Relaxed surfaces of CrSbGeO6 (P-421m)

Miller indices refer to the conventional cell with roughly a = 4.5 Å, c = 9.0 Å. A slab's termination, or an adsorbate's site, needn't be the most stable one. Unless it was free, the lattice is the bulk crystal's, which may come from another functional.

A (110) slab (8 Cr, 8 Ge, 48 O and 8 Sb atoms), relaxed in r2SCAN+U:
72
Lattice="6.4434 0 0 0 9.0286 0 0 0 26.5664" pbc="T T F"
O 1.611 0.728 7.12
O 1.611 6.779 7.13
O 1.611 3.666 7.213
Ge 1.611 2.102 8.202
O 3.586 2.25 8.311
O 6.079 2.25 8.311
Sb 1.611 5.292 8.264
O 3.665 5.321 8.326
O 6 5.321 8.326
Cr 1.611 8.305 8.349
O 3.628 8.184 8.386
O 6.037 8.184 8.386
Cr 4.833 0.662 8.578
Sb 4.833 3.709 8.55
Ge 4.833 6.879 8.665
O 1.611 0.873 9.607
O 1.611 3.806 9.66
O 1.611 6.685 9.733
O 4.833 0.827 10.455
O 4.833 3.771 10.497
O 4.833 6.729 10.454
Cr 1.611 0.725 11.576
Sb 1.611 3.72 11.587
Ge 1.611 6.941 11.568
O 0.362 8.248 11.619
O 2.859 8.248 11.619
Ge 4.833 2.127 11.744
O 0.289 2.295 11.653
O 2.933 2.295 11.653
O 0.375 5.301 11.725
O 2.846 5.301 11.725
Cr 4.833 8.346 11.731
Sb 4.833 5.324 11.803
O 4.833 3.71 12.945
O 4.833 0.812 12.956
O 4.833 6.799 13.039
O 1.611 6.799 13.527
O 1.611 0.812 13.61
O 1.611 3.71 13.622
Ge 1.611 2.127 14.823
Sb 1.611 5.324 14.763
O 3.597 5.301 14.842
O 6.068 5.301 14.842
Cr 1.611 8.346 14.835
O 3.511 2.295 14.913
O 6.154 2.295 14.913
O 3.584 8.248 14.948
O 6.081 8.248 14.948
Cr 4.833 0.725 14.991
Sb 4.833 3.72 14.979
Ge 4.833 6.941 14.999
O 1.611 0.827 16.111
O 1.611 3.771 16.069
O 1.611 6.729 16.113
O 4.833 6.685 16.834
O 4.833 3.806 16.907
O 4.833 0.873 16.96
Ge 1.611 6.879 17.902
Cr 1.611 0.662 17.989
Sb 1.611 3.709 18.016
O 0.444 5.321 18.24
O 2.778 5.321 18.24
O 0.407 8.184 18.181
O 2.815 8.184 18.181
Cr 4.833 8.305 18.218
O 0.364 2.25 18.256
O 2.857 2.25 18.256
Sb 4.833 5.292 18.302
Ge 4.833 2.102 18.364
O 4.833 0.728 19.447
O 4.833 3.666 19.353
O 4.833 6.779 19.437

A (201) slab (10 Cr, 10 Ge, 60 O and 10 Sb atoms), relaxed in r2SCAN+U:
90
Lattice="4.5562 0 0 0 18.6232 0 0 0 26.0306" pbc="T T F"
O 0.108 7.268 7.045
O 2.837 16.799 7.549
Sb 0.038 4.596 7.629
O 0.951 2.966 8.009
O 3.589 9.293 8.092
O 3.084 1.174 8.248
O 1.351 13.951 8.307
Cr 4.413 7.768 8.514
Ge 2.194 15.49 8.481
O 3.85 11.998 8.598
O 0.963 5.821 8.883
Cr 2.334 18.149 8.902
O 3.161 4.242 9.042
Ge 4.392 10.403 9.231
Sb 2.221 2.424 9.366
O 0.971 8.906 9.455
O 3.599 14.973 9.497
O 1.265 16.614 9.461
O 3.178 7.101 9.643
Sb 0.111 13.365 9.718
O 1.258 0.845 10.057
Ge 2.219 5.5 10.229
O 1.01 11.612 10.262
O 3.604 17.907 10.287
O 3.264 10.059 10.589
O 1.383 3.779 10.678
Cr 4.518 16.26 10.802
O 3.621 2.14 10.881
Cr 2.273 8.332 10.978
O 0.956 14.474 11.127
O 3.23 12.963 11.271
Ge 4.531 0.407 11.367
O 1.389 6.667 11.355
O 3.598 5.115 11.482
Sb 2.293 11.28 11.723
O 0.822 17.539 11.976
Sb 4.502 3.473 12.051
O 3.132 15.821 12.08
O 1.32 9.651 12.196
O 3.637 8.096 12.334
Ge 2.266 14.32 12.496
O 0.811 1.735 12.579
O 3.157 0.209 12.756
Cr 4.517 6.393 12.772
O 1.404 12.574 12.921
O 3.682 10.903 13.109
O 0.879 4.645 13.275
Cr 2.239 17.084 13.258
O 3.089 3.119 13.451
Ge 4.544 9.157 13.535
O 1.359 15.381 13.696
O 3.599 13.826 13.834
O 0.854 7.656 13.95
Sb 2.224 1.381 13.98
O 3.1 5.938 14.054
Sb 0.015 12.197 14.307
O 1.32 18.362 14.548
Ge 2.253 4.447 14.663
O 3.668 16.81 14.675
O 0.952 10.514 14.759
O 3.234 9.003 14.904
O 1.343 2.714 15.149
Cr 4.551 15.145 15.052
Cr 2.24 7.217 15.228
O 3.661 1.075 15.352
O 0.986 13.419 15.441
O 1.326 5.57 15.743
O 3.288 11.865 15.768
Ge 4.497 17.977 15.802
O 3.536 4.009 15.973
Sb 2.39 10.112 16.313
O 0.901 16.377 16.387
O 1.32 8.504 16.533
O 3.543 6.863 16.569
O 3.25 14.571 16.575
Sb 4.499 2.43 16.664
Ge 2.114 13.074 16.799
O 0.883 0.612 16.988
Cr 0.056 5.329 17.128
O 3.241 17.656 17.147
O 1.572 11.479 17.433
Ge 4.472 7.987 17.55
Cr 2.136 15.709 17.517
O 3.629 9.526 17.724
O 0.806 3.681 17.782
O 1.311 14.184 17.938
O 3.229 1.888 18.021
Sb 2.316 0.258 18.402
O 0.559 6.678 18.481
O 2.388 16.208 18.986

A (100) slab (6 Cr, 6 Ge, 36 O and 6 Sb atoms), relaxed in r2SCAN+U:
54
Lattice="4.5562 0 0 0 9.0286 0 0 0 27.524" pbc="T T F"
O 3.884 6.697 7.043
O 3.722 0.712 7.11
O 3.91 3.6 7.138
Ge 4.315 2.058 8.059
Sb 4.507 5.236 8.052
Cr 4.485 8.306 8.089
O 0.91 0.853 8.833
O 1.009 3.765 8.88
O 1.035 6.692 8.908
O 3.202 2.265 9.493
O 3.21 5.27 9.545
O 3.168 8.218 9.466
Cr 2.23 0.701 10.336
Ge 2.253 6.901 10.321
Sb 2.248 3.715 10.368
O 1.39 5.301 11.221
O 1.347 8.213 11.172
O 1.305 2.275 11.262
O 3.587 6.752 11.706
O 3.629 0.799 11.75
O 3.657 3.729 11.785
Ge 4.52 2.103 12.624
Sb 4.525 5.329 12.626
Cr 4.523 8.329 12.617
O 0.856 0.802 13.493
O 0.84 3.736 13.477
O 0.901 6.754 13.541
O 3.179 2.275 13.983
O 3.118 5.293 14.047
O 3.134 8.227 14.031
Cr 2.245 0.7 14.907
Sb 2.247 3.7 14.898
Ge 2.242 6.926 14.9
O 1.378 5.3 15.739
O 1.309 2.278 15.818
O 1.351 8.231 15.774
O 3.668 3.728 16.303
O 3.583 6.754 16.262
O 3.625 0.816 16.352
Ge 4.531 2.129 17.203
Sb 4.526 5.314 17.156
Cr 4.507 8.328 17.188
O 0.931 3.759 17.979
O 0.924 6.764 18.031
O 0.89 0.811 18.058
O 3.313 2.337 18.616
O 3.286 5.264 18.644
O 3.188 8.176 18.691
Cr 2.207 0.722 19.435
Sb 2.229 3.793 19.472
Ge 2.037 6.971 19.465
O 1.632 5.429 20.386
O 1.444 8.317 20.414
O 1.605 2.332 20.481

A (111) slab (8 Cr, 8 Ge, 48 O and 8 Sb atoms, net moment 1.9 μB), relaxed in r2SCAN+U with the first 27 atoms held:
72
Lattice="6.4434 0 0 3.2217 9.5862 0 0 0 26.8283" pbc="T T F"
O 4.833 6.976 11.277
O 4.833 0.403 11.546
Ge 1.611 3.809 11.467
O 2.854 5.035 11.905
O 6.811 5.035 11.905
Cr 4.833 5.139 11.942
O 1.611 0.139 12.284
Cr 8.054 6.454 12.411
O 4.833 3.204 12.643
Ge 4.833 7.784 12.886
O 2.922 7.949 12.945
O 6.744 7.949 12.945
O 1.611 3.002 13.209
Sb 8.054 9.286 13.422
O 4.833 6.14 13.62
Sb 1.611 1.224 13.966
O 3.614 1.195 13.955
O 6.051 1.195 13.955
O 8.054 5.893 14.311
Ge 4.833 2.726 14.502
O 4.833 8.906 14.58
O 3.589 3.952 14.939
O 6.076 3.952 14.939
Cr 1.611 4.056 14.976
O 8.054 8.642 15.319
Cr 4.833 5.372 15.446
O 1.611 2.121 15.677
O 8.054 5.464 7.317
O 3.545 3.658 7.699
O 6.12 3.658 7.699
Sb 1.611 3.593 8.027
O 8.054 8.028 8.216
O 1.611 1.7 8.441
Ge 4.833 4.72 8.475
O 3.618 6.178 8.832
O 6.047 6.178 8.832
Cr 8.054 6.373 8.846
O 4.833 1.206 9.26
Cr 4.833 7.492 9.493
O 1.611 4.47 9.722
O 3.562 9.031 9.802
O 6.103 9.031 9.802
Ge 8.054 9.024 9.767
Sb 1.611 0.874 10.221
O 4.833 4.101 10.199
O 8.054 7.283 10.529
O 2.822 2.316 10.931
Sb 4.833 2.273 10.871
O 6.843 2.316 10.931
Ge 8.054 6.747 15.897
O 3.512 6.851 15.99
O 6.153 6.851 15.99
O 4.833 1.923 16.241
Sb 4.833 8.142 16.596
O 8.054 5.066 16.66
O 0.428 0.11 17.111
O 2.794 0.11 17.111
Sb 4.833 0.166 17.06
O 4.833 4.694 17.243
Ge 1.611 1.647 17.385
O 8.054 7.81 17.621
O 2.818 2.786 18.088
O 6.847 2.786 18.088
Cr 4.833 2.903 18.104
Cr 1.611 4.295 18.371
O 4.833 7.391 18.437
O 4.833 1.019 18.734
Ge 4.833 5.582 18.761
O 2.887 5.687 19.122
O 6.778 5.687 19.122
Sb 8.054 7.126 19.514
O 4.833 4.029 19.645
